Relaxed structures from a DFT study of an ordered monolayer of the amine C12H27N (R-NH2 → RNH2*, R = dodecyl) on bare monoclinic WO3(001)

They can include metastable forms, forms that only their symmetry keeps from distorting, and reference structures, such as a clean host or a free molecule. Many lattices were held, and may come from another functional. Learned potentials proposed many of the starting structures, and made any amorphous part.

A slab (24 C, 54 H, 2 N, 48 O and 16 W atoms), relaxed in rev-vdW-DF2 with the first 32 atoms held:
144
Lattice="5.1873 5.2081 0 -5.2289 5.2081 0 0 0 54" pbc="T T F"
O -1.098 1.441 1.007
O -0.805 6.32 1
O -2.29 4.812 2.746
O 2.88 4.854 2.699
W -1.08 6.256 2.661
W 4.048 6.331 2.661
O -4.856 5.127 2.781
O -2.564 7.489 2.782
O 0.109 2.528 3.24
O 0.368 5.108 3.168
O 2.628 7.508 3.171
O 0.051 7.768 3.194
W 1.564 3.659 3.407
W -3.744 3.763 3.408
O 4.067 5.947 4.964
O -1.424 6.228 4.975
O 1.916 3.687 5.095
O -3.694 4.072 5.104
W -1.072 1.102 6.664
O 0.459 2.131 6.727
O -2.209 2.538 6.728
O 0.05 4.708 6.725
W -1.014 6.202 6.665
O 0.395 7.387 6.666
O 2.626 5.152 7.223
O -2.19 7.699 7.233
O -0.018 9.959 7.222
W 1.601 3.622 7.293
W -3.709 3.694 7.293
O -2.533 5.107 7.284
O -0.984 1.367 8.868
O -0.675 6.237 8.857
O 1.18 3.583 9.009
O 1.51 8.437 8.996
O 3.108 4.646 10.51
O -2.037 4.596 10.611
O -4.631 5.109 10.6
W 4.228 6.126 10.587
W -1.048 6.189 10.592
O -2.568 7.255 10.59
W 1.571 3.591 11.146
O 0.541 5.138 11.133
O 2.682 7.226 11.141
O 0.025 7.735 11.124
W 1.606 8.741 11.148
O 0.095 2.465 11.221
O 4.223 5.701 12.734
O -1.371 6.109 12.737
O 2.079 3.559 12.849
O -3.54 3.957 12.871
O -1.975 2.441 14.434
O 0.195 4.538 14.429
W -0.863 6.051 14.446
O 0.592 7.221 14.371
W -0.897 0.928 14.465
O 0.686 1.922 14.453
W -3.529 3.533 15.012
W 1.778 3.461 14.999
O -2.366 5.004 15.116
O 2.758 5.065 15.058
O -1.938 7.593 15.052
O 0.12 9.807 15.085
N -0.88 1.491 16.735
O 1.261 3.391 16.682
N -0.246 6.01 16.716
H 0.704 6.411 16.687
O 1.726 8.19 16.68
H -0.123 2.196 16.787
H -1.757 2.018 16.883
H -0.114 5.027 16.995
H -1.315 7.707 17.337
H -2.797 5.604 17.464
H -0.218 10.066 17.519
H 2.532 4.838 17.767
C -0.992 6.75 17.772
C 4.481 5.757 17.876
C -2.187 5.971 18.307
C 3.148 5.377 18.506
H -0.059 1.027 18.636
H -0.296 6.979 18.602
H -1.215 4.051 18.706
H 2.593 6.297 18.778
H -2.823 6.682 18.863
H -3.625 3.659 19.066
C -1.812 4.817 19.242
H 1.522 3.368 19.436
H -1.187 8.891 19.506
C 3.335 4.501 19.744
C -3.04 4.15 19.865
H -1.156 5.206 20.047
C 2.035 3.891 20.266
H -3.695 4.935 20.292
H 3.821 5.088 20.549
H -2.008 2.376 20.577
H 1.344 4.694 20.589
H 0.725 7.106 20.705
C -2.711 3.14 20.963
H 0.526 1.688 21.082
H -2.219 7.36 21.103
C 2.275 2.918 21.42
C 1.229 7.661 21.522
H -2.175 3.653 21.786
C 1.013 2.221 21.924
H 0.505 8.432 21.851
H 0.28 2.977 22.263
H 2.755 3.458 22.261
H -0.235 5.46 22.371
H 2.246 5.944 22.365
H -3.205 5.684 22.711
C 1.508 6.706 22.681
H 4.741 5.191 22.762
C -3.935 6.442 23.057
C 0.248 6.014 23.202
H -0.487 6.779 23.519
H 1.989 7.265 23.508
C 0.045 0.533 23.589
H -0.689 1.292 23.923
H -3.437 6.98 23.889
H 1.251 4.29 24.046
H -1.212 3.782 24.05
C 0.513 5.053 24.361
H 1.025 9.221 24.395
H -1.461 8.75 24.457
C 0.296 9.982 24.736
C -0.748 4.36 24.875
H -1.496 5.123 25.165
H 0.991 5.606 25.194
C -0.95 9.286 25.282
H 3.559 4.839 25.64
H -4.391 5.323 25.558
H 0.257 2.668 25.77
H 2.959 7.351 25.771
H 0.062 7.537 26.048
C -0.49 3.429 26.061
H -2.436 7.072 26.156
C -0.651 8.299 26.412
C -1.757 2.743 26.568
H -2.502 3.483 26.904
H -0.027 4.01 26.881
C -1.905 7.616 26.955
H -0.133 8.832 27.231
H -1.546 2.068 27.413
H 2.619 3.146 27.373
H -1.665 6.892 27.75

A slab (24 C, 54 H, 2 N, 48 O and 16 W atoms), relaxed in rev-vdW-DF2 with the first 32 atoms held:
144
Lattice="5.1873 5.2081 0 -5.2289 5.2081 0 0 0 54" pbc="T T F"
O -1.098 1.441 1.007
O -0.805 6.32 1
O -2.29 4.812 2.746
O 2.88 4.854 2.699
W -1.08 6.256 2.661
W 4.048 6.331 2.661
O -4.856 5.127 2.781
O -2.564 7.489 2.782
O 0.109 2.528 3.24
O 0.368 5.108 3.168
O 2.628 7.508 3.171
O 0.051 7.768 3.194
W 1.564 3.659 3.407
W -3.744 3.763 3.408
O 4.067 5.947 4.964
O -1.424 6.228 4.975
O 1.916 3.687 5.095
O -3.694 4.072 5.104
W -1.072 1.102 6.664
O 0.459 2.131 6.727
O -2.209 2.538 6.728
O 0.05 4.708 6.725
W -1.014 6.202 6.665
O 0.395 7.387 6.666
O 2.626 5.152 7.223
O -2.19 7.699 7.233
O -0.018 9.959 7.222
W 1.601 3.622 7.293
W -3.709 3.694 7.293
O -2.533 5.107 7.284
O -0.984 1.367 8.868
O -0.675 6.237 8.857
O 1.216 3.549 9.014
O 1.501 8.445 8.999
O 3.15 4.632 10.535
O -2.023 4.587 10.597
O -4.612 5.125 10.637
W -1.004 6.147 10.598
W 4.233 6.144 10.592
O -2.537 7.239 10.721
O 0.59 5.154 11.027
O 2.684 7.22 11.117
O 0.034 7.736 11.147
O 0.099 2.487 11.212
W 1.604 3.579 11.154
W 1.6 8.745 11.156
O 4.237 5.746 12.756
O -1.201 5.946 12.769
O 1.962 3.697 12.883
O -3.477 3.922 12.884
O 0.692 7.169 14.42
W -0.782 0.875 14.499
O 0.737 1.941 14.473
O -1.875 2.462 14.539
W -0.831 6.121 14.502
O 0.189 4.557 14.827
O -1.88 7.691 14.772
W -3.386 3.506 15.031
O 0.174 9.761 15.022
W 1.797 3.523 15.058
O 2.816 5.097 15.123
O -2.365 5.065 15.166
O 1.729 8.223 16.718
N -0.722 1.44 16.783
H -0.124 2.281 16.795
O 1.603 3.157 16.764
N -0.661 6.599 16.825
H -0.02 7.408 16.823
H -1.674 1.757 17.024
H -1.592 6.968 17.068
H 3.524 4.203 17.491
H 0.632 5.082 17.536
H -4.587 5.179 17.466
H -1.723 4.208 17.554
C -0.217 0.54 17.858
C -0.204 5.689 17.912
C 3.872 4.816 18.335
C -1.341 4.808 18.394
H 2.998 5.425 18.644
H 0.152 1.154 18.701
H -2.187 5.451 18.712
H 0.183 6.298 18.752
H -2.56 7.71 19.128
H -0.124 3.225 19.235
H 2.63 7.688 19.168
H -0.12 8.457 19.181
C -0.956 3.884 19.549
C -0.954 9.115 19.494
C -2.145 3.048 20.024
C -2.14 8.28 19.98
H -2.959 3.729 20.339
H 2.277 3.756 20.295
H -0.561 9.72 20.334
H -0.564 4.481 20.396
H -3.467 5.98 20.739
H 1.726 5.94 20.779
H -1.021 6.624 20.82
H -1.022 1.393 20.858
C -1.819 7.327 21.128
C -1.823 2.091 21.168
C -3.043 6.541 21.596
C 2.143 6.507 21.635
H 1.395 2.043 21.909
H 1.348 7.212 21.945
H -1.409 2.662 22.023
H -1.403 7.899 21.98
H 0.756 4.229 22.433
H -1.978 4.848 22.424
H 0.756 9.465 22.375
H 3.212 4.818 22.47
C -2.752 5.572 22.74
C 2.438 5.544 22.784
C -3.992 4.82 23.222
C 1.201 4.793 23.277
H -4.765 5.55 23.531
H 0.43 5.523 23.59
H -2.311 6.131 23.589
H 2.881 6.109 23.628
H -0.226 7.771 24.048
H -0.224 2.552 24.091
H -2.955 3.115 24.061
H 2.247 3.091 24.111
C 1.488 3.831 24.43
C -3.712 3.859 24.377
C 0.242 3.102 24.933
C 0.227 8.346 24.881
H -3.252 4.418 25.215
H -0.533 9.093 25.179
H -0.51 3.844 25.263
H 1.947 4.39 25.269
H 1.268 1.38 25.739
H 1.238 6.643 25.746
H -1.26 6.145 25.774
H 3.966 6.066 25.757
C 0.525 2.126 26.075
C 0.499 7.405 26.054
C -0.731 1.413 26.575
C -0.765 6.723 26.574
H 1.001 2.673 26.911
H -1.493 7.465 26.94
H 0.975 7.977 26.873
H -1.466 2.134 26.969
H -0.502 0.692 27.376
H -0.545 6.028 27.4

A slab (24 C, 54 H, 2 N, 48 O and 16 W atoms), relaxed in rev-vdW-DF2 with the first 32 atoms held:
144
Lattice="5.1873 5.2081 0 -5.2289 5.2081 0 0 0 54" pbc="T T F"
O -1.098 1.441 1.007
O -0.805 6.32 1
O -2.29 4.812 2.746
O 2.88 4.854 2.699
W -1.08 6.256 2.661
W 4.048 6.331 2.661
O -4.856 5.127 2.781
O -2.564 7.489 2.782
O 0.109 2.528 3.24
O 0.368 5.108 3.168
O 2.628 7.508 3.171
O 0.051 7.768 3.194
W 1.564 3.659 3.407
W -3.744 3.763 3.408
O 4.067 5.947 4.964
O -1.424 6.228 4.975
O 1.916 3.687 5.095
O -3.694 4.072 5.104
W -1.072 1.102 6.664
O 0.459 2.131 6.727
O -2.209 2.538 6.728
O 0.05 4.708 6.725
W -1.014 6.202 6.665
O 0.395 7.387 6.666
O 2.626 5.152 7.223
O -2.19 7.699 7.233
O -0.018 9.959 7.222
W 1.601 3.622 7.293
W -3.709 3.694 7.293
O -2.533 5.107 7.284
O -0.984 1.367 8.868
O -0.675 6.237 8.857
O 1.188 3.587 9.011
O 1.513 8.442 8.998
O 3.116 4.648 10.529
O -2.033 4.6 10.629
O -4.627 5.116 10.607
W 4.232 6.135 10.588
W -1.042 6.192 10.594
O -2.565 7.256 10.597
O 0.547 5.143 11.139
O 2.681 7.228 11.138
O 0.025 7.741 11.116
O 0.093 2.476 11.213
W 1.578 3.594 11.157
W 1.606 8.746 11.153
O 4.237 5.736 12.735
O -1.357 6.131 12.748
O 2.069 3.546 12.863
O -3.553 3.939 12.881
O 0.185 4.534 14.442
O 0.597 7.211 14.431
W -0.913 0.934 14.471
O 0.683 1.929 14.518
O -1.978 2.459 14.462
W -0.864 6.046 14.461
W -3.54 3.543 15.034
W 1.776 3.457 15.033
O 2.748 5.077 15.02
O -2.389 5.023 15.095
O -1.939 7.6 15.099
O 0.106 9.81 15.079
N -0.931 1.431 16.745
O 1.288 3.474 16.727
N -0.35 6.016 16.743
O 1.715 8.255 16.722
H -1.759 2.042 16.855
H -0.115 2.044 16.913
H 0.366 5.283 16.857
H 0.144 6.906 16.908
H -2.389 5.867 17.311
H 3.296 4.98 17.596
H -0.159 10.168 17.737
C 4.177 5.607 17.81
C -1.398 5.815 17.788
H -1.285 4.789 18.184
H -1.605 7.832 18.501
H 0.655 2.263 18.839
C -1.316 6.844 18.909
H 0.802 7.33 18.889
C 4.067 6.257 19.191
H 3.262 7.017 19.153
C 0.042 6.967 19.605
C 0.185 1.695 19.664
H -2.091 6.59 19.655
H 3.734 5.503 19.927
H -4.326 6.102 19.93
H 0.387 5.973 19.952
H -3.318 3.713 20.465
H 1.793 3.8 20.473
H -0.625 8.825 20.47
H -0.707 3.444 20.566
C 0.005 2.643 20.85
C -0.031 7.944 20.781
C 1.314 3.274 21.324
C 1.319 8.437 21.298
H 2.021 2.474 21.62
H -0.602 7.483 21.611
H 1.942 7.579 21.617
H -0.471 2.103 21.692
H -4.696 5.039 22.143
H -2.198 5.334 22.111
H 0.448 5.06 22.195
H 2.95 5.377 22.152
C -4.02 4.218 22.454
C 1.137 4.245 22.491
C -2.704 4.814 22.95
C 2.452 4.846 22.987
H 0.637 3.719 23.328
H -2.019 4 23.256
H 3.143 4.029 23.278
H 0.654 8.922 23.296
H -1.097 1.725 23.802
H -3.586 6.595 23.809
H -1.089 6.937 23.773
H 1.586 6.622 23.875
C -2.891 5.789 24.113
C 2.28 5.808 24.163
C -1.584 6.404 24.61
C 3.599 6.411 24.647
H -0.886 5.597 24.904
H 4.29 5.596 24.937
H -3.39 5.264 24.953
H 1.788 5.278 25.004
H 0.083 3.263 25.431
H 0.037 8.506 25.425
H -2.426 3 25.519
H 2.767 2.973 25.485
C -1.744 2.178 25.814
C -1.766 7.371 25.78
C -0.414 2.766 26.286
C -0.453 7.983 26.268
H 0.26 1.943 26.589
H -2.259 6.843 26.621
H 0.239 7.172 26.562
H 2.947 6.873 26.662
H -1.223 4.599 27.151
H 3.913 4.57 27.16
C -0.566 3.759 27.437
C -0.637 8.953 27.434
H 0.405 4.182 27.74
H 0.321 9.397 27.749
H -1.012 3.276 28.321
H -1.073 8.442 28.309

A slab (12 C, 27 H, 1 N, 48 O and 16 W atoms), relaxed in rev-vdW-DF2 with the first 32 atoms held:
104
Lattice="5.1873 5.2081 0 -5.2289 5.2081 0 0 0 54" pbc="T T F"
O -1.098 1.441 1.007
O -0.805 6.32 1
O -2.29 4.812 2.746
O 2.88 4.854 2.699
W -1.08 6.256 2.661
W 4.048 6.331 2.661
O -4.856 5.127 2.781
O -2.564 7.489 2.782
O 0.109 2.528 3.24
O 0.368 5.108 3.168
O 2.628 7.508 3.171
O 0.051 7.768 3.194
W 1.564 3.659 3.407
W -3.744 3.763 3.408
O 4.067 5.947 4.964
O -1.424 6.228 4.975
O 1.916 3.687 5.095
O -3.694 4.072 5.104
W -1.072 1.102 6.664
O 0.459 2.131 6.727
O -2.209 2.538 6.728
O 0.05 4.708 6.725
W -1.014 6.202 6.665
O 0.395 7.387 6.666
O 2.626 5.152 7.223
O -2.19 7.699 7.233
O -0.018 9.959 7.222
W 1.601 3.622 7.293
W -3.709 3.694 7.293
O -2.533 5.107 7.284
O -0.984 1.367 8.868
O -0.675 6.237 8.857
O 1.185 3.596 9.01
O 1.504 8.451 9
O -2.052 4.612 10.631
O 3.103 4.661 10.552
O -4.639 5.112 10.643
W 4.229 6.149 10.595
W -1.06 6.196 10.577
O -2.571 7.276 10.604
O 0.515 5.156 11.149
O 2.677 7.229 11.132
O 0.014 7.736 11.137
O 0.084 2.481 11.212
W 1.565 3.616 11.172
W 1.593 8.741 11.18
O -1.452 6.146 12.743
O 4.235 5.739 12.774
O 2.007 3.586 12.883
O -3.52 3.892 12.911
W -1.019 6.155 14.437
O 0.643 1.971 14.541
W 4.35 6.036 14.53
O -1.978 2.401 14.555
O 0.111 4.625 14.582
O 0.518 7.196 14.556
W -3.438 3.441 15.125
W 1.629 3.559 15.106
O 2.756 5.06 15.082
O -2.027 7.607 15.101
O 0.163 9.776 15.062
O -2.367 5.015 15.222
N -0.834 1.333 16.829
O 1.225 3.462 16.792
O 1.758 8.199 16.797
H -0.324 2.227 16.915
H -1.173 9.078 16.953
H 3.378 6.755 17.084
H -4.458 5.37 17.545
C -0.262 0.396 17.846
H -1.456 6.889 17.766
C 4.083 4.343 17.945
H 3.038 4.62 18.185
H -1.894 4.486 18.558
H 0.419 8.296 18.746
H -0.211 0.915 18.821
C -1.451 7.212 18.827
C -0.644 8.509 18.944
H -2.512 7.414 19.075
H 0.107 5.818 19.377
H 2.833 7.254 19.491
C -1.798 4.81 19.613
C -0.926 6.066 19.689
H -2.825 5.062 19.947
H -0.705 8.898 19.977
H -0.272 3.346 20.077
C -2.197 2.441 20.514
C -1.265 3.653 20.461
H 2.442 4.902 20.465
H -0.858 6.397 20.744
H 1.991 7.975 20.86
H -0.684 0.999 21.1
H 2.099 2.548 21.387
C 3.495 6.531 21.429
H -1.09 4.015 21.493
C 2.566 5.317 21.484
H 1.556 5.643 21.799
H -1.14 9.139 22.147
C 2.162 2.973 22.404
C 3.055 4.213 22.423
H -1.557 1.727 22.451
H 1.135 3.218 22.72
H -2.688 7.394 23.074
H 3.117 4.613 23.452

A slab (12 C, 27 H, 1 N, 48 O and 16 W atoms), relaxed in rev-vdW-DF2 with the first 32 atoms held:
104
Lattice="5.1873 5.2081 0 -5.2289 5.2081 0 0 0 54" pbc="T T F"
O -1.098 1.441 1.007
O -0.805 6.32 1
O -2.29 4.812 2.746
O 2.88 4.854 2.699
W -1.08 6.256 2.661
W 4.048 6.331 2.661
O -4.856 5.127 2.781
O -2.564 7.489 2.782
O 0.109 2.528 3.24
O 0.368 5.108 3.168
O 2.628 7.508 3.171
O 0.051 7.768 3.194
W 1.564 3.659 3.407
W -3.744 3.763 3.408
O 4.067 5.947 4.964
O -1.424 6.228 4.975
O 1.916 3.687 5.095
O -3.694 4.072 5.104
W -1.072 1.102 6.664
O 0.459 2.131 6.727
O -2.209 2.538 6.728
O 0.05 4.708 6.725
W -1.014 6.202 6.665
O 0.395 7.387 6.666
O 2.626 5.152 7.223
O -2.19 7.699 7.233
O -0.018 9.959 7.222
W 1.601 3.622 7.293
W -3.709 3.694 7.293
O -2.533 5.107 7.284
O -0.984 1.367 8.868
O -0.675 6.237 8.857
O 1.196 3.581 9.012
O 1.517 8.439 8.997
O 3.117 4.646 10.547
O -2.031 4.601 10.627
O -4.621 5.102 10.611
W 4.246 6.127 10.573
W -1.031 6.185 10.598
O -2.553 7.261 10.635
O 0.54 5.138 11.134
O 2.7 7.213 11.144
O 0.039 7.73 11.133
O 0.097 2.458 11.219
W 1.58 3.589 11.18
W 1.624 8.731 11.168
O 4.272 5.661 12.732
O -1.369 6.123 12.782
O 2.006 3.581 12.896
O -3.501 3.905 12.893
W 4.274 6.083 14.429
W -1.051 6.241 14.534
O 0.082 7.725 14.538
O 0.123 2.416 14.557
O 0.52 5.107 14.557
O 2.741 7.209 14.581
W -3.518 3.512 15.109
W 1.571 3.647 15.124
O -2.024 4.645 15.096
O -4.69 5.08 15.095
O -2.526 7.28 15.067
O 3.138 4.73 15.205
O 1.131 3.663 16.799
N -0.554 6.249 16.837
O 1.563 8.314 16.794
H 0.337 6.765 16.924
H -3.228 5.938 16.969
H -0.333 5.275 17.092
H -1.733 7.847 17.554
H -0.183 0.432 17.8
C -1.493 6.815 17.855
C -2.751 5.968 17.959
H -2.469 4.924 18.2
H 2.611 5.195 18.601
H 1.218 2.321 18.762
H -0.973 6.869 18.83
C 0.147 0.443 18.859
C -3.789 6.467 18.963
H 0.316 9.8 19.11
H -1.253 1.995 19.415
H 0.174 4.732 19.53
C 2.937 5.293 19.656
C 4.189 6.171 19.726
H 3.195 4.268 19.99
H -3.393 6.413 19.994
H 1.47 6.815 20.124
H -2.181 4.339 20.506
C 1.779 5.821 20.505
C 0.568 4.888 20.554
H -0.663 1.034 20.78
H 0.894 3.888 20.9
H -0.875 6.4 21.139
H 0.652 9.201 21.437
C -1.765 4.464 21.525
C -0.551 5.392 21.469
H 2.14 5.993 21.538
H -1.439 3.453 21.84
H -3.153 5.986 22.186
C -2.868 4.954 22.465
H -0.147 5.528 22.491
C 1.081 9.265 22.451
H 1.33 8.239 22.767
H 0.296 9.643 23.125
H -2.465 5.019 23.493

A slab (12 C, 27 H, 1 N, 48 O and 16 W atoms), relaxed in rev-vdW-DF2 with the first 32 atoms held:
104
Lattice="5.1873 5.2081 0 -5.2289 5.2081 0 0 0 54" pbc="T T F"
O -1.098 1.441 1.007
O -0.805 6.32 1
O -2.29 4.812 2.746
O 2.88 4.854 2.699
W -1.08 6.256 2.661
W 4.048 6.331 2.661
O -4.856 5.127 2.781
O -2.564 7.489 2.782
O 0.109 2.528 3.24
O 0.368 5.108 3.168
O 2.628 7.508 3.171
O 0.051 7.768 3.194
W 1.564 3.659 3.407
W -3.744 3.763 3.408
O 4.067 5.947 4.964
O -1.424 6.228 4.975
O 1.916 3.687 5.095
O -3.694 4.072 5.104
W -1.072 1.102 6.664
O 0.459 2.131 6.727
O -2.209 2.538 6.728
O 0.05 4.708 6.725
W -1.014 6.202 6.665
O 0.395 7.387 6.666
O 2.626 5.152 7.223
O -2.19 7.699 7.233
O -0.018 9.959 7.222
W 1.601 3.622 7.293
W -3.709 3.694 7.293
O -2.533 5.107 7.284
O -0.984 1.367 8.868
O -0.675 6.237 8.857
O 1.197 3.581 9.012
O 1.513 8.442 8.998
O -2.034 4.599 10.629
O 3.117 4.647 10.55
O -4.625 5.104 10.619
W 4.24 6.132 10.575
W -1.031 6.18 10.598
O -2.555 7.259 10.639
O 0.541 5.138 11.132
O 2.694 7.215 11.14
O 0.035 7.73 11.134
O 0.094 2.461 11.218
W 1.581 3.587 11.182
W 1.615 8.733 11.171
O 4.258 5.681 12.737
O -1.365 6.114 12.781
O 2.003 3.576 12.899
O -3.508 3.9 12.899
W 4.26 6.094 14.436
W -1.052 6.214 14.534
O 0.113 2.424 14.582
O 0.521 5.099 14.561
O 2.728 7.209 14.608
O 0.071 7.718 14.552
W 1.58 3.633 15.136
O -2.031 4.641 15.092
O -4.695 5.091 15.095
O -2.526 7.272 15.071
W 1.642 8.725 15.116
O 3.144 4.725 15.205
O 1.168 3.666 16.816
N -0.572 6.294 16.842
O 1.537 8.354 16.806
H 0.399 5.963 16.924
H -3.303 6.022 17.021
H -0.525 7.289 17.101
H -1.395 4.502 17.573
H 5.053 5.182 17.825
C -1.378 5.563 17.865
C -2.791 6.104 17.992
H -2.765 7.182 18.234
H 2.725 4.399 18.653
H -0.857 5.627 18.838
C 0.123 0.267 18.863
H -0.184 1.325 18.973
H -3.336 4.268 18.989
C -3.594 5.34 19.047
H 0.472 3.55 19.515
C 3.012 4.683 19.684
H -0.381 8.752 19.702
C 4.528 4.597 19.836
H 2.685 5.733 19.813
H -3.308 5.674 20.063
H -1.794 2.791 20.372
C 0.752 3.85 20.543
H 2.612 2.746 20.558
C 2.271 3.793 20.682
H 0.42 4.9 20.66
H 4.807 4.861 20.875
H 1.1 7.203 21.188
H 0.333 1.927 21.44
C -1.511 3.058 21.41
H -1.838 4.108 21.548
C 0.008 2.979 21.554
H 2.557 4.081 21.713
H 3.244 6.321 22.243
C 1.4 7.459 22.218
C 2.916 7.367 22.385
H 1.04 8.482 22.417
H 0.296 3.278 22.58
H 0.871 6.777 22.902
H -1.993 2.427 23.42
